Relaxed point defects in Y2La4O6P3Cu3 (Cmcm)

Each is one defect in a periodic cell, named by the atoms that it adds and removes. Nearby atoms may have rearranged, and its site needn't be the most stable one. Unless it was free, the lattice is the bulk crystal's, which may come from another functional.

P in place of one Y atom (Cu18La24O36P19Y11, charge -2), loosely relaxed in r2SCAN:
108
Lattice="-11.927 0 0 -5.9635 10.3383 0 0 0 -14.9393" pbc="T T T"
O -2.485 0.791 -14.188
O -9.623 0.985 -14.15
O -5.978 1.057 -14.087
O -7.888 4.678 -14.054
O -4.15 4.744 -14.068
O -5.947 7.926 -14.074
O -13.812 8.134 -14.069
O -11.967 4.53 -13.999
O -10.055 8.02 -14.045
Y -6.011 5.784 -13.496
Y -11.914 9.223 -13.518
La -7.933 2.288 -13.406
La -3.969 2.332 -13.441
P -12.769 3.091 -13.362
La -9.943 5.699 -13.375
La -14.012 5.788 -13.419
La -7.952 9.12 -13.405
La -15.924 9.214 -13.408
P -13.836 3.432 -11.313
Cu -5.944 1.134 -11.207
Cu -1.937 1.141 -11.247
Cu -9.96 1.159 -11.218
P -5.923 3.468 -11.16
Cu -11.855 4.531 -11.241
Cu -3.949 4.596 -11.205
P -11.93 6.881 -11.196
P -7.927 6.865 -11.17
P -3.982 6.874 -11.16
Cu -9.96 8.036 -11.183
Cu -5.958 8.005 -11.158
Cu -13.887 8.053 -11.198
P -13.871 10.326 -11.172
P -9.88 3.427 -11.051
Cu -7.896 4.6 -11.14
P -17.871 10.321 -11.097
P -9.945 10.322 -11.145
La -7.921 2.295 -8.994
La -3.979 2.262 -8.998
La -13.865 5.75 -8.995
La -9.943 5.711 -8.998
La -15.914 9.186 -9.004
La -7.917 9.201 -9.008
Y -11.863 2.279 -8.916
Y -5.929 5.747 -8.898
Y -11.901 9.204 -8.909
O -1.884 1.234 -8.352
O -4.006 4.626 -8.363
O -5.925 1.046 -8.323
O -9.982 1.178 -8.309
O -11.933 4.482 -8.332
O -7.826 4.663 -8.323
O -5.955 7.926 -8.322
O -13.792 8.078 -8.344
O -10.019 8.086 -8.34
O -7.833 2.229 -6.579
O -4.046 2.238 -6.589
O -11.898 2.375 -6.616
O -13.802 5.696 -6.583
O -10.029 5.689 -6.581
O -5.923 5.828 -6.588
O -15.969 9.118 -6.582
O -7.852 9.143 -6.593
O -11.917 9.284 -6.58
Y -5.936 1.133 -6.011
Y -11.909 4.547 -6.014
Y -5.947 8.026 -6.021
La -9.943 1.152 -5.899
La -1.934 1.159 -5.915
La -7.923 4.586 -5.934
La -3.961 4.591 -5.934
La -13.89 8.042 -5.93
La -9.931 8.051 -5.936
P -5.951 3.431 -3.778
P -13.896 3.461 -3.782
P -9.941 3.455 -3.802
Cu -13.892 5.738 -3.75
Cu -9.95 5.727 -3.765
Cu -5.955 5.762 -3.761
P -7.934 6.895 -3.782
P -3.986 6.902 -3.758
P -5.954 10.304 -3.771
P -7.918 0.009 -3.727
P -3.975 0.012 -3.724
Cu -7.918 2.287 -3.728
Cu -3.977 2.287 -3.714
P -11.918 6.872 -3.733
Cu -15.902 9.178 -3.721
Cu -11.905 9.209 -3.728
Cu -7.925 9.175 -3.706
Cu -11.916 2.306 -3.59
La -1.993 1.141 -1.452
La -9.937 1.152 -1.485
Y -11.957 4.568 -1.505
La -7.962 4.604 -1.549
La -3.998 4.629 -1.545
La -9.945 8.021 -1.527
Y -5.953 7.998 -1.468
La -13.902 8.056 -1.537
Y -5.954 1.149 -1.45
O -11.916 2.398 -1.236
O -4.125 2.34 -0.959
O -7.847 9.017 -0.951
O -7.807 2.321 -0.941
O -10.079 5.645 -0.869
O -13.837 5.714 -0.906
O -6.012 5.829 -0.91
O -16.002 9.084 -0.933
O -11.902 9.281 -0.888

P in place of one Y atom (Cu18La24O36P19Y11, charge -4), loosely relaxed in r2SCAN:
108
Lattice="-11.927 0 0 -5.9635 10.3383 0 0 0 -14.9393" pbc="T T T"
O -11.922 5.666 -14.433
O -9.655 0.96 -14.147
O -2.273 0.962 -14.145
O -5.958 7.905 -14.057
O -5.963 1.017 -14.044
O -7.795 4.627 -14.045
O -4.132 4.631 -14.05
O -13.868 8.122 -14.05
O -9.981 8.13 -14.045
P -11.921 3.963 -13.798
Y -5.967 5.742 -13.467
Y -11.932 9.155 -13.503
La -7.97 2.273 -13.392
La -3.959 2.28 -13.396
La -14.018 5.758 -13.363
La -9.83 5.767 -13.363
La -15.932 9.199 -13.391
La -7.913 9.201 -13.393
Cu -11.932 4.448 -11.515
Cu -5.966 1.099 -11.192
Cu -9.971 1.153 -11.185
Cu -1.955 1.16 -11.19
P -5.965 3.432 -11.153
P -4.006 6.862 -11.157
Cu -13.892 8.024 -11.169
Cu -9.967 8.027 -11.168
P -13.897 10.298 -11.163
P -9.951 10.305 -11.159
Cu -7.923 4.581 -11.113
Cu -4.018 4.584 -11.116
P -11.926 6.85 -11.149
P -7.923 6.859 -11.145
Cu -5.968 8.008 -11.148
P -5.962 10.324 -11.103
P -9.911 3.415 -10.952
P -2.022 3.421 -10.961
Y -11.928 2.316 -8.959
La -7.95 2.268 -8.98
La -3.981 2.263 -8.98
La -13.869 5.683 -9.008
La -9.996 5.679 -9.013
La -15.925 9.174 -8.99
La -7.934 9.175 -8.994
Y -5.969 5.739 -8.868
Y -11.926 9.168 -8.904
O -5.965 0.998 -8.307
O -10.009 1.147 -8.309
O -1.914 1.154 -8.312
O -11.932 4.488 -8.269
O -7.842 4.637 -8.306
O -4.084 4.638 -8.306
O -5.961 7.918 -8.307
O -13.821 8.083 -8.33
O -10.031 8.081 -8.328
O -7.856 2.206 -6.566
O -4.07 2.21 -6.566
O -11.925 2.36 -6.634
O -13.821 5.68 -6.574
O -10.037 5.68 -6.576
O -5.964 5.829 -6.56
O -15.976 9.094 -6.575
O -7.875 9.098 -6.576
O -11.927 9.247 -6.56
Y -5.96 1.103 -6.018
Y -11.924 4.523 -5.998
Y -5.961 8.016 -6.002
La -9.98 1.134 -5.919
La -1.939 1.137 -5.919
La -7.947 4.574 -5.931
La -3.978 4.578 -5.928
La -13.903 8.008 -5.932
La -9.946 8.012 -5.932
Cu -7.927 2.252 -3.751
Cu -3.994 2.252 -3.751
P -9.938 3.431 -3.837
P -5.963 3.396 -3.786
P -1.989 3.431 -3.831
Cu -5.96 5.736 -3.775
P -7.928 6.88 -3.778
P -3.999 6.88 -3.77
P -5.962 10.271 -3.809
Cu -13.906 5.707 -3.709
Cu -9.94 5.705 -3.707
P -11.925 6.843 -3.71
Cu -15.911 9.153 -3.717
Cu -11.922 9.176 -3.715
Cu -7.936 9.156 -3.715
P -13.895 10.316 -3.724
P -9.957 10.318 -3.72
Cu -11.921 2.281 -3.595
La -9.943 1.142 -1.485
La -1.985 1.141 -1.483
Y -11.924 4.616 -1.505
La -7.897 4.56 -1.544
La -4.028 4.564 -1.549
La -13.916 8.004 -1.506
La -9.931 8.01 -1.508
Y -5.958 7.985 -1.453
Y -5.962 1.1 -1.421
O -11.927 2.342 -1.433
O -14.009 5.678 -1.038
O -9.839 5.684 -1.041
O -7.804 2.258 -0.919
O -4.126 2.261 -0.921
O -5.964 5.83 -0.887
O -16.025 9.067 -0.933
O -7.823 9.067 -0.932
O -11.925 9.249 -0.867

P in place of one Y atom (Cu18La24O36P19Y11, charge -3, atomic moments summing to 0.7 μB), loosely relaxed in r2SCAN:
108
Lattice="-11.927 0 0 -5.9635 10.3383 0 0 0 -14.9393" pbc="T T T"
O -11.924 5.666 -14.436
O -9.654 0.96 -14.144
O -2.272 0.961 -14.143
O -7.79 4.622 -14.051
O -4.135 4.627 -14.053
O -5.959 7.909 -14.064
O -13.866 8.123 -14.054
O -9.986 8.13 -14.053
O -5.962 1.018 -14.047
P -11.927 3.965 -13.799
Y -5.968 5.749 -13.493
Y -11.932 9.159 -13.524
La -7.968 2.273 -13.416
La -3.963 2.277 -13.416
La -14.028 5.761 -13.39
La -9.826 5.77 -13.388
La -15.934 9.196 -13.414
La -7.922 9.193 -13.416
Cu -11.938 4.457 -11.517
Cu -5.976 1.109 -11.188
Cu -9.993 1.162 -11.194
Cu -1.971 1.16 -11.194
P -7.909 6.854 -11.152
P -3.996 6.858 -11.155
Cu -13.905 8.028 -11.168
Cu -9.982 8.032 -11.169
P -13.887 10.295 -11.157
P -9.945 10.3 -11.157
P -5.958 3.426 -11.148
Cu -7.934 4.584 -11.116
Cu -4.027 4.589 -11.117
P -11.921 6.846 -11.147
Cu -5.972 8.014 -11.148
P -5.957 10.314 -11.111
P -9.891 3.408 -10.974
P -2.012 3.414 -10.961
La -7.947 2.266 -8.952
La -3.981 2.262 -8.954
La -13.867 5.682 -8.984
La -9.993 5.684 -8.985
La -15.922 9.175 -8.964
La -7.936 9.173 -8.97
Y -11.932 2.313 -8.929
Y -5.968 5.739 -8.85
Y -11.927 9.168 -8.883
O -5.964 1 -8.305
O -1.908 1.15 -8.311
O -10.011 1.152 -8.309
O -11.924 4.484 -8.268
O -7.846 4.635 -8.307
O -4.08 4.635 -8.306
O -5.961 7.921 -8.307
O -13.822 8.079 -8.329
O -10.026 8.076 -8.33
O -7.855 2.206 -6.56
O -4.069 2.21 -6.559
O -11.926 2.357 -6.627
O -13.815 5.677 -6.569
O -10.038 5.68 -6.57
O -5.964 5.826 -6.559
O -15.978 9.097 -6.57
O -7.873 9.098 -6.572
O -11.924 9.244 -6.56
Y -5.958 1.1 -6.005
Y -11.922 4.52 -5.982
Y -5.96 8.012 -5.99
La -9.977 1.136 -5.905
La -1.941 1.136 -5.906
La -7.949 4.574 -5.922
La -3.976 4.578 -5.92
La -13.904 8.009 -5.925
La -9.943 8.011 -5.923
Cu -7.926 2.252 -3.75
P -9.938 3.433 -3.833
P -5.963 3.395 -3.787
P -1.988 3.432 -3.826
Cu -5.96 5.736 -3.775
P -7.927 6.881 -3.777
P -4 6.881 -3.772
P -5.962 10.272 -3.806
Cu -3.993 2.252 -3.749
Cu -13.907 5.708 -3.708
Cu -9.94 5.706 -3.707
P -11.925 6.842 -3.71
Cu -15.91 9.154 -3.716
Cu -11.922 9.176 -3.715
Cu -7.935 9.157 -3.714
P -13.894 10.317 -3.725
P -9.957 10.319 -3.722
Cu -11.921 2.283 -3.591
La -7.897 4.561 -1.558
La -4.028 4.564 -1.561
La -9.943 1.144 -1.493
La -1.981 1.144 -1.49
Y -11.924 4.616 -1.514
La -13.919 8.006 -1.52
La -9.931 8.01 -1.521
Y -5.958 7.986 -1.469
Y -5.96 1.1 -1.436
O -11.924 2.346 -1.433
O -14.015 5.682 -1.033
O -9.836 5.685 -1.038
O -7.803 2.258 -0.924
O -4.124 2.26 -0.924
O -5.964 5.832 -0.893
O -16.025 9.07 -0.937
O -7.824 9.068 -0.936
O -11.927 9.249 -0.874

P in place of one Y atom (Cu18La24O36P19Y11, charge +1, atomic moments summing to 0.7 μB), loosely relaxed in r2SCAN:
108
Lattice="-11.927 0 0 -5.9635 10.3383 0 0 0 -14.9393" pbc="T T T"
O -9.497 0.87 -14.229
O -1.715 1.991 -14.234
O -12.168 4.193 -14.188
O -5.925 1.052 -14.053
P -12.123 2.559 -14.139
O -7.916 4.685 -14.06
O -4.11 4.671 -14.059
O -6.031 7.941 -14.067
O -13.807 8.029 -14.04
O -9.996 8.048 -14.026
Y -6.019 5.774 -13.504
Y -11.935 9.2 -13.497
La -7.932 2.27 -13.429
La -4.013 2.365 -13.394
La -13.977 5.711 -13.401
La -9.972 5.681 -13.398
La -7.925 9.138 -13.356
La -15.904 9.163 -13.423
P -9.932 10.334 -11.261
Cu -5.972 1.134 -11.2
Cu -10.005 1.175 -11.247
Cu -1.967 1.178 -11.236
P -5.962 3.464 -11.196
Cu -11.952 4.539 -11.215
Cu -7.954 4.604 -11.17
P -11.931 6.873 -11.242
P -7.938 6.87 -11.231
P -3.996 6.867 -11.189
Cu -13.921 8.038 -11.196
Cu -5.981 8.014 -11.165
Cu -9.996 8.054 -11.222
P -13.88 10.309 -11.168
P -5.96 10.32 -11.158
P -9.926 3.437 -11.125
P -1.998 3.445 -11.086
Cu -4.025 4.613 -11.138
La -7.958 2.287 -8.987
La -3.983 2.291 -8.971
La -13.908 5.722 -8.968
La -9.955 5.727 -8.982
La -15.922 9.194 -8.987
La -7.942 9.181 -8.984
Y -11.93 2.311 -8.92
Y -5.969 5.76 -8.874
Y -11.947 9.211 -8.892
O -10.041 8.099 -8.369
O -5.956 1.048 -8.337
O -10.028 1.192 -8.335
O -1.902 1.177 -8.346
O -11.918 4.505 -8.324
O -4.081 4.646 -8.326
O -7.857 4.658 -8.339
O -5.974 7.939 -8.333
O -13.818 8.084 -8.345
O -7.867 2.245 -6.575
O -4.06 2.231 -6.558
O -11.932 2.384 -6.577
O -13.823 5.686 -6.555
O -10.031 5.695 -6.56
O -5.971 5.838 -6.571
O -16 9.132 -6.574
O -7.87 9.131 -6.561
O -11.925 9.28 -6.578
Y -5.971 1.132 -6.019
Y -11.923 4.569 -6.029
Y -5.961 8.019 -6.014
La -9.944 1.145 -5.933
La -1.973 1.148 -5.942
La -7.937 4.595 -5.926
La -3.995 4.599 -5.923
La -13.91 8.048 -5.932
La -9.954 8.044 -5.942
Cu -11.913 2.306 -3.756
Cu -3.996 2.289 -3.758
P -5.964 3.435 -3.758
Cu -13.908 5.738 -3.769
Cu -9.949 5.736 -3.761
P -4.003 6.895 -3.763
Cu -7.936 9.179 -3.755
P -7.923 -0.001 -3.732
P -3.998 0.006 -3.719
Cu -7.923 2.284 -3.73
P -13.893 3.456 -3.717
P -9.958 3.453 -3.731
Cu -5.975 5.769 -3.736
P -11.927 6.875 -3.721
P -7.946 6.912 -3.695
Cu -15.915 9.167 -3.734
Cu -11.918 9.201 -3.726
P -5.963 10.316 -3.714
La -2.013 1.183 -1.655
Y -11.957 4.639 -1.635
La -9.817 1.067 -1.538
La -7.963 4.608 -1.543
La -4.009 4.607 -1.547
La -13.906 8.022 -1.525
La -9.948 8.049 -1.499
Y -5.938 1.128 -1.438
Y -6.006 8.031 -1.444
O -4.073 2.234 -0.893
O -7.772 2.324 -0.945
O -13.832 5.691 -0.902
O -5.986 5.839 -0.885
O -16.025 9.015 -0.935
O -11.907 9.262 -0.855
O -11.791 2.4 -0.838
O -10.153 5.665 -0.836
O -7.886 9.289 -0.799

La in place of one O atom (Cu18La25O35P18Y12, charge +1, atomic moments summing to 1.4 μB), loosely relaxed in r2SCAN:
108
Lattice="-11.927 0 0 -5.9635 10.3383 0 0 0 -14.9393" pbc="T T T"
La -13.724 3.536 -14.702
O -6.011 1.051 -14.066
O -7.845 4.622 -14.061
O -4.076 4.686 -14.06
O -5.93 7.946 -14.055
O -10.029 8.117 -14.067
O -13.811 8.259 -14.083
O -9.931 1.128 -14.046
O -1.79 1.118 -14.047
Y -5.97 5.764 -13.507
Y -11.906 9.232 -13.493
La -7.948 2.299 -13.39
La -9.853 5.813 -13.392
La -15.913 9.182 -13.397
La -7.933 9.17 -13.411
La -4.144 2.222 -13.268
La -14.056 6.088 -13.198
Y -11.735 2.011 -13.139
Cu -11.958 4.566 -11.796
P -1.992 3.44 -11.27
Cu -1.994 1.153 -11.17
P -9.974 3.437 -11.175
P -5.987 3.472 -11.176
Cu -7.958 4.599 -11.177
Cu -4.017 4.608 -11.187
P -11.928 6.909 -11.197
P -7.947 6.875 -11.209
Cu -5.991 8.012 -11.181
Cu -9.968 8.052 -11.183
P -9.969 10.315 -11.197
Cu -9.928 1.141 -11.051
Cu -5.986 1.124 -11.114
P -4.029 6.897 -11.11
P -13.899 10.335 -11.135
P -5.963 10.325 -11.15
Cu -13.898 8.089 -11.047
La -7.939 2.302 -8.977
La -3.985 2.296 -8.984
La -13.882 5.705 -9.017
La -9.987 5.717 -9.031
La -15.927 9.17 -8.965
La -7.951 9.179 -8.989
Y -11.924 2.334 -8.925
Y -5.962 5.766 -8.902
Y -11.928 9.208 -8.897
O -10.039 1.205 -8.361
O -1.895 1.215 -8.375
O -4.058 4.634 -8.354
O -7.864 4.665 -8.358
O -13.822 8.073 -8.36
O -10.025 8.09 -8.362
O -5.952 1.064 -8.335
O -11.936 4.493 -8.34
O -5.988 7.949 -8.327
O -7.856 2.249 -6.576
O -4.059 2.243 -6.566
O -11.925 2.388 -6.587
O -13.82 5.685 -6.569
O -10.038 5.689 -6.578
O -5.943 5.832 -6.594
O -15.994 9.132 -6.572
O -7.863 9.16 -6.581
O -11.926 9.285 -6.593
Y -5.962 1.13 -6.019
La -1.969 1.162 -5.951
Y -11.924 4.572 -6.048
La -7.926 4.608 -5.96
Y -5.968 8.02 -6.019
La -9.942 8.055 -5.964
La -9.939 1.149 -5.942
La -3.976 4.6 -5.945
La -13.901 8.05 -5.948
Cu -9.917 5.756 -3.871
Cu -11.915 2.307 -3.77
P -9.932 3.458 -3.778
Cu -13.9 5.748 -3.783
Cu -5.958 5.768 -3.77
P -11.913 6.904 -3.771
P -7.921 6.905 -3.777
Cu -7.92 9.173 -3.78
P -7.924 0.018 -3.739
P -3.983 0.013 -3.736
Cu -7.918 2.287 -3.739
Cu -3.981 2.288 -3.733
P -5.957 3.429 -3.735
P -13.895 3.457 -3.687
P -3.989 6.918 -3.741
Cu -15.897 9.191 -3.723
Cu -11.913 9.229 -3.739
P -17.873 10.319 -3.744
Y -11.769 4.696 -1.863
La -1.96 1.012 -1.62
La -4.078 4.661 -1.61
La -9.949 1.186 -1.516
La -7.947 4.594 -1.536
La -9.95 8.042 -1.541
La -13.87 8.062 -1.537
Y -5.928 1.158 -1.435
Y -5.937 8.028 -1.444
O -7.851 2.26 -0.897
O -10.054 5.677 -0.855
O -6.013 5.857 -0.882
O -15.988 9.146 -0.897
O -7.857 9.062 -0.894
O -11.884 9.311 -0.897
O -4.005 2.255 -0.813
O -11.803 2.589 -0.814
O -13.662 5.727 -0.833

La in place of one O atom (Cu18La25O35P18Y12, charge +3), relaxed in r2SCAN:
108
Lattice="-11.927 0 0 -5.9635 10.3383 0 0 0 -14.9393" pbc="T T T"
La -13.651 3.575 -14.434
O -6.015 1.043 -14.076
O -9.981 1.152 -14.056
O -1.8 1.195 -14.086
O -7.84 4.635 -14.072
O -4.014 4.658 -14.105
O -5.939 7.944 -14.075
O -10.012 8.117 -14.078
O -13.819 8.214 -14.078
Y -5.952 5.756 -13.53
Y -11.9 9.218 -13.499
La -7.958 2.306 -13.4
La -9.857 5.809 -13.408
La -15.921 9.189 -13.414
La -7.933 9.18 -13.429
La -4.189 2.19 -13.29
La -14.023 6.135 -13.131
Y -11.681 2 -13.021
Cu -11.946 4.579 -11.759
P -1.991 3.436 -11.276
Cu -1.996 1.151 -11.173
P -9.958 3.44 -11.17
P -5.978 3.471 -11.211
Cu -7.946 4.604 -11.183
Cu -4.011 4.606 -11.202
P -11.917 6.924 -11.2
P -7.943 6.879 -11.229
Cu -5.99 8.011 -11.189
Cu -9.956 8.059 -11.186
P -9.967 10.32 -11.226
P -5.961 10.315 -11.163
P -7.932 -0.001 -11.141
Cu -5.985 1.125 -11.117
P -4.031 6.897 -11.138
Cu -9.918 1.135 -11.01
Cu -13.897 8.098 -11.017
La -7.928 2.304 -8.969
La -3.985 2.297 -8.979
La -13.877 5.707 -8.999
La -9.979 5.723 -9.019
La -7.949 9.175 -8.981
Y -11.92 2.335 -8.902
Y -5.965 5.766 -8.897
La -15.927 9.168 -8.948
Y -11.925 9.21 -8.891
O -10.036 1.203 -8.375
O -1.893 1.217 -8.387
O -4.055 4.64 -8.37
O -7.863 4.665 -8.365
O -13.825 8.069 -8.377
O -10.023 8.093 -8.367
O -5.943 1.065 -8.343
O -11.935 4.495 -8.337
O -5.986 7.947 -8.331
O -7.856 2.239 -6.571
O -4.06 2.244 -6.565
O -11.917 2.382 -6.578
O -13.825 5.693 -6.564
O -10.034 5.69 -6.567
O -5.942 5.832 -6.59
O -15.995 9.131 -6.562
O -7.862 9.159 -6.575
O -11.936 9.288 -6.592
Y -5.96 1.131 -6.024
La -1.971 1.16 -5.958
Y -11.926 4.573 -6.049
La -7.923 4.605 -5.962
La -3.98 4.599 -5.952
Y -5.972 8.018 -6.016
La -9.945 8.058 -5.966
La -9.937 1.145 -5.942
La -13.903 8.054 -5.949
Cu -9.916 5.756 -3.9
Cu -11.919 2.305 -3.792
Cu -3.989 2.284 -3.761
P -9.931 3.45 -3.774
Cu -13.906 5.747 -3.801
Cu -5.958 5.765 -3.768
P -11.92 6.908 -3.771
P -7.919 6.906 -3.776
Cu -7.923 9.172 -3.784
P -7.936 0.013 -3.704
P -3.99 0.009 -3.731
Cu -7.922 2.283 -3.742
P -5.964 3.424 -3.72
P -13.9 3.454 -3.73
P -3.989 6.912 -3.709
Cu -15.906 9.186 -3.714
Cu -11.921 9.229 -3.745
P -17.878 10.321 -3.715
Y -11.776 4.695 -1.936
La -1.998 1.034 -1.652
La -4.077 4.624 -1.634
La -9.947 8.037 -1.55
Y -5.958 1.137 -1.463
La -9.955 1.194 -1.523
La -7.954 4.598 -1.544
Y -5.937 8.029 -1.459
La -13.875 8.059 -1.548
O -7.876 2.25 -0.892
O -10.076 5.668 -0.865
O -5.974 5.837 -0.899
O -7.855 9.118 -0.909
O -15.977 9.157 -0.898
O -11.906 9.287 -0.896
O -4.005 2.244 -0.838
O -11.937 2.731 -0.763
O -13.595 5.549 -0.774

La in place of one O atom (Cu18La25O35P18Y12, charge +5), loosely relaxed in r2SCAN:
108
Lattice="-11.927 0 0 -5.9635 10.3383 0 0 0 -14.9393" pbc="T T T"
O -1.671 1.186 -14.192
O -4.011 4.701 -14.163
O -7.854 4.655 -14.051
O -5.946 7.944 -14.078
O -6.021 1.03 -14.049
O -9.961 1.11 -14.034
O -9.993 8.095 -14.047
O -13.839 8.195 -14.042
Y -5.953 5.762 -13.528
Y -11.906 9.194 -13.479
La -7.957 2.3 -13.388
La -9.851 5.801 -13.394
La -15.921 9.178 -13.398
La -7.914 9.196 -13.43
La -4.208 2.194 -13.23
La -14.029 6.055 -13.164
Y -11.716 2.044 -13.124
P -13.873 3.454 -11.508
Cu -11.922 4.591 -11.348
P -11.911 6.918 -11.264
Cu -1.977 1.185 -11.182
P -9.954 3.444 -11.235
P -5.966 3.475 -11.204
Cu -7.934 4.608 -11.18
Cu -3.992 4.605 -11.197
P -7.94 6.885 -11.245
P -4.024 6.897 -11.16
Cu -5.987 8.019 -11.182
Cu -9.955 8.068 -11.189
P -9.952 10.334 -11.213
P -5.959 10.331 -11.172
Cu -5.986 1.121 -11.116
Cu -13.894 8.084 -11.052
P -13.895 10.333 -11.111
Cu -9.924 1.141 -11.044
La -7.928 2.299 -8.97
La -3.994 2.298 -8.982
La -13.895 5.733 -8.977
La -9.948 5.745 -9.013
La -15.924 9.176 -8.959
La -7.947 9.189 -8.998
Y -11.904 2.31 -8.883
Y -5.961 5.762 -8.915
Y -11.939 9.224 -8.887
O -10.036 1.213 -8.361
O -1.896 1.245 -8.409
O -11.936 4.493 -8.383
O -4.036 4.638 -8.39
O -7.867 4.668 -8.384
O -13.817 8.044 -8.37
O -10.035 8.093 -8.387
O -5.929 1.08 -8.34
O -5.993 7.942 -8.348
O -7.865 2.225 -6.574
O -4.046 2.255 -6.552
O -11.942 2.4 -6.561
O -10.036 5.687 -6.583
O -5.929 5.816 -6.602
O -15.993 9.131 -6.568
O -7.866 9.181 -6.578
O -11.958 9.293 -6.594
O -13.825 5.653 -6.543
Y -11.905 4.583 -6.064
Y -5.966 1.133 -6.025
La -1.974 1.156 -5.97
La -7.927 4.586 -5.982
La -3.993 4.603 -5.959
Y -5.969 8.015 -6.047
La -9.967 8.061 -5.989
La -9.947 1.142 -5.929
La -13.916 8.043 -5.937
Cu -9.927 5.746 -3.936
Cu -7.932 9.138 -3.886
Cu -3.997 2.281 -3.751
P -9.946 3.441 -3.751
Cu -5.988 5.775 -3.834
P -11.932 6.901 -3.777
P -7.943 6.891 -3.828
Cu -11.946 9.213 -3.753
P -9.991 10.331 -3.753
P -7.95 0.007 -3.686
Cu -11.933 2.301 -3.697
Cu -7.938 2.275 -3.743
P -5.986 3.414 -3.744
Cu -13.91 5.72 -3.75
P -3.998 6.907 -3.714
Cu -15.912 9.177 -3.703
P -5.957 10.313 -3.716
P -13.899 3.442 -3.478
Y -11.676 4.775 -1.873
La -2.074 0.826 -1.785
La -4.253 4.672 -1.737
La -9.935 1.174 -1.479
La -7.965 4.593 -1.539
La -13.864 8.046 -1.503
La -9.968 8.018 -1.545
Y -5.939 8.038 -1.463
Y -5.975 1.123 -1.423
O -7.881 2.241 -0.877
O -6.038 5.863 -0.903
O -7.881 9.036 -0.913
O -15.97 9.148 -0.902
O -11.907 9.279 -0.867
O -4.015 2.208 -0.822
O -9.988 5.734 -0.844
O -13.395 5.651 -0.62
O -11.645 3.127 -0.28
La -13.891 3.426 -0.049

La in place of one O atom (Cu18La25O35P18Y12, charge -1, atomic moments summing to 2.5 μB), loosely relaxed in r2SCAN:
108
Lattice="-11.927 0 0 -5.9635 10.3383 0 0 0 -14.9393" pbc="T T T"
La -13.738 3.581 -14.701
O -5.993 1.041 -14.063
O -7.858 4.64 -14.065
O -5.944 7.877 -14.058
O -10.032 8.107 -14.057
O -13.794 8.275 -14.065
O -9.805 1.144 -14.039
O -1.947 1.195 -13.993
O -4.064 4.687 -14.049
Y -5.961 5.735 -13.522
Y -11.896 9.23 -13.492
La -7.909 2.314 -13.396
La -9.89 5.806 -13.405
La -15.951 9.189 -13.406
La -7.894 9.203 -13.422
La -4.139 2.237 -13.264
Y -11.737 1.911 -13.242
La -14.059 6.106 -13.206
Cu -11.98 4.526 -11.817
Cu -1.989 1.157 -11.188
P -9.985 3.431 -11.191
P -1.99 3.441 -11.17
Cu -7.964 4.6 -11.181
Cu -4.012 4.615 -11.173
P -11.931 6.896 -11.19
P -7.95 6.877 -11.212
Cu -5.993 8.011 -11.177
Cu -9.97 8.052 -11.202
P -9.963 10.317 -11.17
P -7.928 0.003 -11.12
Cu -9.928 1.144 -11.087
Cu -5.975 1.133 -11.112
P -5.984 3.481 -11.144
P -4.027 6.903 -11.095
Cu -13.895 8.094 -11.057
P -5.961 10.329 -11.148
La -7.944 2.302 -8.983
La -3.979 2.3 -8.981
La -13.88 5.708 -9.025
La -9.998 5.716 -9.039
La -15.93 9.181 -8.972
La -7.949 9.182 -8.989
Y -11.937 2.333 -8.938
Y -5.962 5.762 -8.897
Y -11.922 9.211 -8.9
O -10.033 1.208 -8.358
O -1.899 1.201 -8.35
O -7.87 4.666 -8.358
O -13.82 8.095 -8.352
O -10.022 8.087 -8.356
O -5.959 1.064 -8.332
O -11.93 4.492 -8.338
O -4.062 4.642 -8.339
O -5.986 7.944 -8.324
O -4.057 2.239 -6.568
O -7.858 2.253 -6.584
O -11.919 2.383 -6.599
O -13.819 5.698 -6.589
O -10.034 5.685 -6.592
O -5.953 5.834 -6.593
O -15.997 9.139 -6.582
O -7.861 9.146 -6.581
O -11.915 9.29 -6.593
Y -11.929 4.569 -6.051
Y -5.961 1.137 -6.02
La -7.929 4.606 -5.954
La -9.94 8.047 -5.957
Y -5.963 8.021 -6.017
La -9.939 1.152 -5.942
La -1.961 1.159 -5.941
La -3.97 4.598 -5.94
La -13.895 8.055 -5.95
P -7.921 0.018 -3.767
Cu -11.911 2.297 -3.764
P -9.938 3.447 -3.776
P -5.956 3.428 -3.755
Cu -9.931 5.74 -3.832
Cu -13.9 5.754 -3.796
Cu -5.958 5.769 -3.756
P -15.915 6.919 -3.776
P -11.916 6.898 -3.79
P -7.93 6.9 -3.786
Cu -7.918 9.171 -3.756
P -3.973 0.013 -3.738
Cu -7.921 2.287 -3.724
Cu -3.97 2.29 -3.732
P -13.881 3.461 -3.75
Cu -15.894 9.189 -3.73
Cu -11.907 9.23 -3.747
P -17.871 10.313 -3.735
Y -11.837 4.657 -1.872
La -1.927 1.061 -1.603
La -4.03 4.648 -1.642
La -9.968 1.16 -1.494
La -7.947 4.598 -1.538
La -9.951 8.031 -1.53
La -13.861 8.065 -1.531
Y -5.919 1.17 -1.432
Y -5.948 8.048 -1.419
O -7.83 2.277 -0.914
O -10.07 5.664 -0.853
O -5.996 5.84 -0.907
O -15.942 9.087 -0.908
O -7.902 9.054 -0.894
O -11.868 9.321 -0.903
O -4.034 2.276 -0.833
O -13.719 5.806 -0.82
O -11.774 2.545 -0.707
